Relaxed structures from a DFT study of the aqueous oxidation of the Si-Si bond of SiH(SiH3)F-SiH3 (a cluster model of silicon) by HO2⁻; 3 further explicit waters, multistep oxidation

They can include metastable forms and fragments. Learned potentials proposed many of the starting structures.

The reactants' complex (1 F, 14 H, 5 O and 3 Si atoms, charge -1, singlet), relaxed in B3LYP-D4 in a continuum of water:
23
pbc="F F F"
F -3.456 0.036 0.565
Si -1.793 0.172 0.402
Si -1.472 2.332 -0.455
Si -1.097 -0.188 2.619
O 1.265 -0.757 -0.809
O 0.698 0.382 -0.101
O 0.319 -0.313 -3.25
O 0.728 -2.854 0.694
O 3.815 -0.154 -1.121
H -1.506 -0.927 -0.544
H -2.745 3.105 -0.413
H -1.015 2.284 -1.869
H -0.466 3.074 0.347
H -1.423 -1.572 3.058
H -1.835 0.753 3.507
H 0.358 0.042 2.809
H 1.263 0.467 0.687
H 0.669 -0.482 -2.323
H -0.107 0.555 -3.194
H -0.22 -3.023 0.595
H 0.907 -2.052 0.111
H 2.847 -0.395 -0.985
H 4.266 -0.487 -0.331

The products' complex (1 F, 14 H, 5 O and 3 Si atoms, charge -1, singlet), relaxed in B3LYP-D4 in a continuum of water:
23
pbc="F F F"
F 1.896 2.29 -0.718
Si 0.734 0.992 -0.372
Si -0.64 1.934 -2.043
Si -1.871 -0.283 0.795
O -0.426 -0.364 0.011
O 0.602 1.531 1.237
O -0.478 -1.97 -2.26
O 1.469 -0.415 3.087
O 1.071 -2.434 1.105
H 1.775 -0.015 -0.699
H 0.075 1.97 -3.352
H -1.929 1.223 -2.285
H -0.986 3.351 -1.724
H -2.767 -1.335 0.251
H -1.715 -0.513 2.253
H -2.516 1.041 0.593
H 1.095 2.349 1.398
H 1.409 -1.203 2.507
H -0.457 -1.43 -1.438
H 1.152 0.31 2.506
H 0.559 -1.738 0.63
H 0.076 -2.738 -2.058
H 1.872 -2.556 0.575

An intermediate (1 F, 14 H, 5 O and 3 Si atoms, charge -1, singlet), relaxed in B3LYP-D4 in a continuum of water:
23
pbc="F F F"
F -0.921 3.195 -0.343
Si -0.266 1.542 -0.542
Si 0.997 1.845 1.422
Si -2.486 0.739 -0.395
O 0.271 -0.232 -0.799
O 1.701 -0.29 -1.08
O -0.661 -1.583 -2.975
O 2.526 -2.044 0.892
O -0.212 -2.1 1.136
H 0.34 1.925 -1.847
H 2.013 2.929 1.268
H 0.103 2.286 2.535
H 1.723 0.643 1.917
H -3.062 1.109 0.93
H -2.675 -0.731 -0.548
H -3.346 1.393 -1.424
H 2.038 -0.896 -0.37
H -0.566 -1.646 1.916
H -0.355 -1.092 -2.172
H 2.929 -1.532 1.61
H 1.588 -2.173 1.172
H -1.55 -1.89 -2.745
H -0.129 -1.395 0.445

An intermediate (1 F, 14 H, 5 O and 3 Si atoms, charge -1, singlet), relaxed in B3LYP-D4 in a continuum of water:
23
pbc="F F F"
F -1.453 0.456 2.772
Si -0.723 0.557 1.138
Si -2.831 0.976 0.175
Si 0.659 2.359 1.762
O -0.831 -2.502 -1.396
O -0.702 -1.351 -2.259
O 2.555 -0.531 -0.542
O 1.771 -3.09 -1.02
O 0.095 0.515 -0.566
H -0.229 -0.838 1.288
H -3.78 1.676 1.089
H -2.732 1.803 -1.064
H -3.502 -0.296 -0.23
H 0.752 3.371 0.667
H 2.058 1.896 2.008
H 0.23 3.087 2.991
H -0.428 -0.622 -1.618
H 2.129 -2.181 -0.837
H 2.916 -0.382 0.345
H 0.117 -2.789 -1.277
H 2.215 -3.378 -1.832
H 0.055 1.35 -1.058
H 1.66 -0.087 -0.536

An intermediate (1 F, 14 H, 5 O and 3 Si atoms, charge -1, singlet), relaxed in B3LYP-D4 in a continuum of water:
23
pbc="F F F"
F 2.545 1.557 -1.98
Si 1.434 0.998 -0.778
Si 2.795 -0.769 -0.032
Si -0.295 0.506 -2.298
O -0.405 -0.891 0.498
O 0.146 0.432 0.761
O 0.074 -2.149 2.746
O -2.09 1.854 1.131
O -3.012 -0.655 0.591
H 1.404 2.276 -0.018
H 2.62 -1.109 1.405
H 2.549 -2.006 -0.825
H 4.233 -0.425 -0.232
H -0.141 1.359 -3.514
H -0.231 -0.903 -2.777
H -1.664 0.753 -1.774
H -0.651 1.032 0.884
H -0.095 -1.665 1.874
H 1.039 -2.184 2.818
H -2.637 1.057 0.919
H -2.252 2.473 0.402
H -3.356 -0.748 -0.31
H -2.011 -0.792 0.509

An intermediate (1 F, 14 H, 5 O and 3 Si atoms, charge -1, singlet), relaxed in B3LYP-D4 in a continuum of water:
23
pbc="F F F"
F 2.067 -0.816 -1.798
Si 0.534 -0.206 -2.179
Si -0.917 -2.046 -2.042
Si -0.525 1.467 -1.058
O 0.685 1.851 0.225
O 0.169 2.778 1.233
O -0.949 0.989 2.948
O 2.204 -0.235 1.059
O -0.126 -1.397 1.88
H 0.733 0.231 -3.587
H -1.567 -2.375 -3.341
H -1.994 -1.789 -1.049
H -0.19 -3.272 -1.604
H -1.648 1.098 -0.152
H -1.333 0.795 -2.378
H -0.634 2.841 -1.629
H -0.24 2.152 1.893
H -0.561 1.048 3.834
H -0.682 0.095 2.613
H 2.464 -0.599 0.196
H 1.702 0.588 0.821
H 0.036 -2.1 2.527
H 0.772 -1.097 1.588
